Relaxed structures: AlN/Al0.5Ga0.5N on Al0.35Ga0.65N(0001)

Each layer is strained to the substrate's lattice, and an alloy is one quasirandom cell.

Bulk AlN, strained in its (0001) plane (AlN), relaxed in r2SCAN+rVV10:
{"group": "P6_3mc", "cell": {"a": 3.154, "c": 4.921}, "sites": [["Al", "2b", "1/3", "2/3", 0.2443], ["N", "2b", "1/3", "2/3", 0.6307]]}

Bulk Al0.5Ga0.5N, strained in its (0001) plane (8 Al, 8 Ga and 16 N atoms), relaxed in r2SCAN+rVV10:
32
Lattice="6.308 0 0 -3.154 5.4629 0 0 0 10.1472" pbc="T T T"
N 3.194 3.619 0.631
N 1.579 0.909 0.711
N 4.73 0.952 0.693
N -0.037 3.622 0.699
Al 0.003 1.82 1.277
Al 3.151 1.828 1.268
Ga 1.586 4.547 1.268
Al -1.584 4.55 1.275
N 0.034 1.838 3.17
N 3.119 1.846 3.157
N 1.582 4.514 3.218
N -1.583 4.552 3.18
Al 1.581 0.911 3.766
Ga 4.726 0.918 3.786
Al -0.006 3.641 3.766
Al 3.16 3.637 3.781
N 1.616 0.929 5.667
N 4.695 0.93 5.737
N -0.002 3.644 5.656
N 3.157 3.599 5.673
Ga 0.009 1.822 6.311
Al 3.146 1.826 6.319
Ga 1.581 4.543 6.321
Ga -1.579 4.553 6.311
N 3.147 1.862 8.221
N 0.005 1.821 8.256
N -1.612 4.536 8.268
N 1.61 4.531 8.284
Ga 1.583 0.912 8.892
Ga 4.723 0.917 8.878
Ga -0.005 3.644 8.892
Al 3.158 3.635 8.878

A superlattice of the two layers (38 Al, 10 Ga and 48 N atoms), relaxed in r2SCAN:
96
Lattice="6.308 0 0 -3.154 5.4629 0 0 0 29.9839" pbc="T T T"
N 1.578 0.91 0.601
N -0.003 3.64 0.607
N 3.157 3.64 0.613
N 4.73 0.913 0.668
Al 0.007 1.824 1.193
Al 3.147 1.823 1.196
Al 1.576 4.545 1.189
Al -1.577 4.553 1.184
N 0.004 1.823 3.091
N 3.15 1.822 3.093
N 1.577 4.549 3.088
N -1.577 4.553 3.085
Al 1.577 0.91 3.663
Al 4.731 0.91 3.654
Al 0 3.642 3.661
Al 3.154 3.643 3.661
N 1.577 0.91 5.56
N 4.731 0.91 5.555
N -0.001 3.642 5.559
N 3.154 3.643 5.559
Al -0.001 1.821 6.127
Al 3.155 1.821 6.128
Al -1.577 4.552 6.13
Al 1.577 4.553 6.128
N -0.001 1.821 8.026
N 3.155 1.821 8.026
N -1.577 4.552 8.028
N 1.577 4.553 8.027
Al 1.577 0.911 8.595
Al 4.731 0.911 8.599
Al 0 3.642 8.598
Al 3.154 3.642 8.598
N 1.577 0.911 10.492
N 4.731 0.91 10.497
N 0.001 3.642 10.496
N 3.153 3.642 10.497
Al 0.001 1.82 11.065
Al 3.153 1.82 11.065
Al -1.577 4.554 11.063
Al 1.577 4.553 11.069
N 0.002 1.82 12.963
N 3.152 1.819 12.963
N -1.576 4.555 12.959
N 1.576 4.553 12.97
Al 1.577 0.909 13.539
Al 4.731 0.914 13.534
Al -0.004 3.641 13.532
Al 3.158 3.641 13.531
N 1.576 0.908 15.443
N 4.732 0.951 15.432
N -0.037 3.623 15.428
N 3.192 3.624 15.423
Al 0.003 1.821 16.019
Al 3.151 1.822 16.014
Al -1.578 4.554 16.026
Ga 1.578 4.55 16.025
N 0.034 1.839 17.924
N 3.119 1.842 17.912
N -1.579 4.553 17.939
N 1.579 4.514 17.981
Al 1.581 0.911 18.516
Ga 4.726 0.919 18.537
Al -0.007 3.64 18.52
Al 3.161 3.635 18.526
N 1.616 0.929 20.426
N -0.002 3.643 20.418
N 3.157 3.599 20.429
N 4.695 0.93 20.498
Ga 0.009 1.821 21.065
Al 3.146 1.827 21.071
Ga 1.582 4.543 21.075
Ga -1.58 4.553 21.063
N 0.005 1.821 23.021
N 3.148 1.863 22.984
N -1.613 4.536 23.032
N 1.612 4.53 23.051
Ga 1.584 0.911 23.649
Ga 4.723 0.917 23.639
Ga -0.005 3.644 23.649
Al 3.158 3.634 23.639
N 3.194 3.618 25.549
N 1.579 0.908 25.627
N 4.729 0.952 25.612
N -0.037 3.622 25.613
Al 0.004 1.821 26.185
Al 3.15 1.828 26.181
Al -1.583 4.55 26.184
Ga 1.584 4.546 26.179
N 0.035 1.841 28.085
N 3.118 1.846 28.082
N 1.58 4.511 28.138
N -1.581 4.551 28.099
Al 1.577 0.91 28.678
Ga 4.73 0.917 28.695
Al -0.007 3.639 28.686
Al 3.16 3.64 28.696

A superlattice of the two layers (36 Al, 12 Ga and 48 N atoms), relaxed in r2SCAN:
96
Lattice="6.308 0 0 -3.154 5.4629 0 0 0 29.9839" pbc="T T T"
N 3.149 1.822 0.603
N 0.003 1.823 0.66
N 1.576 4.549 0.658
N -1.577 4.553 0.655
Al 1.582 0.913 1.206
Al 4.725 0.913 1.196
Al -0.001 3.642 1.215
Al 3.153 3.636 1.203
N 1.58 0.911 3.101
N 4.728 0.912 3.095
N -0.001 3.642 3.107
N 3.154 3.639 3.099
Al -0.001 1.82 3.667
Al 3.154 1.821 3.672
Al -1.578 4.553 3.67
Al 1.577 4.553 3.667
N 0 1.82 5.562
N 3.154 1.821 5.565
N -1.578 4.553 5.564
N 1.578 4.553 5.561
Al 1.577 0.911 6.131
Al 4.731 0.91 6.131
Al 0 3.642 6.129
Al 3.153 3.642 6.131
N 1.577 0.911 8.025
N 4.731 0.91 8.025
N 0 3.642 8.024
N 3.154 3.642 8.025
Al 0 1.821 8.594
Al 3.154 1.821 8.594
Al -1.577 4.552 8.592
Al 1.577 4.552 8.593
N 0 1.821 10.488
N 3.154 1.821 10.488
N -1.576 4.552 10.485
N 1.576 4.553 10.488
Al 1.577 0.909 11.054
Al 4.731 0.91 11.058
Al -0.001 3.642 11.056
Al 3.155 3.643 11.054
N 1.576 0.908 12.946
N 3.156 3.644 12.946
N 4.732 0.91 12.954
N -0.002 3.643 12.951
Al 0.003 1.821 13.517
Al 3.151 1.822 13.511
Al 1.578 4.55 13.515
Al -1.578 4.553 13.523
N 0.035 1.839 15.412
N 3.119 1.841 15.4
N 1.579 4.514 15.409
N -1.579 4.554 15.426
Al 1.581 0.911 15.999
Ga 4.727 0.911 16.007
Al 0 3.644 15.991
Al 3.155 3.639 15.996
N 1.615 0.929 17.902
N 0.001 3.645 17.886
N 3.154 3.601 17.897
N 4.695 0.929 17.965
Ga 0.008 1.823 18.531
Al 3.147 1.828 18.538
Ga 1.582 4.544 18.544
Ga -1.581 4.553 18.53
N 3.148 1.864 20.446
N 0.004 1.822 20.484
N -1.613 4.535 20.495
N 1.611 4.531 20.514
Ga 1.584 0.912 21.108
Ga 4.723 0.918 21.097
Ga -0.005 3.644 21.112
Al 3.158 3.635 21.1
N 3.194 3.619 23.005
N 1.579 0.908 23.082
N 4.73 0.952 23.067
N -0.037 3.623 23.073
Al 0.004 1.819 23.641
Al 3.151 1.827 23.632
Ga 1.586 4.547 23.635
Al -1.584 4.551 23.641
N 0.035 1.838 25.538
N 3.119 1.846 25.527
N 1.583 4.513 25.591
N -1.583 4.552 25.552
Al 1.58 0.911 26.127
Ga 4.727 0.919 26.145
Al -0.007 3.639 26.126
Al 3.161 3.636 26.146
N 1.614 0.93 28.034
N -0.003 3.64 28.019
N 3.158 3.599 28.046
N 4.696 0.932 28.102
Ga 0.008 1.823 28.68
Al 3.147 1.823 28.678
Ga 1.577 4.544 28.675
Ga -1.577 4.554 28.671
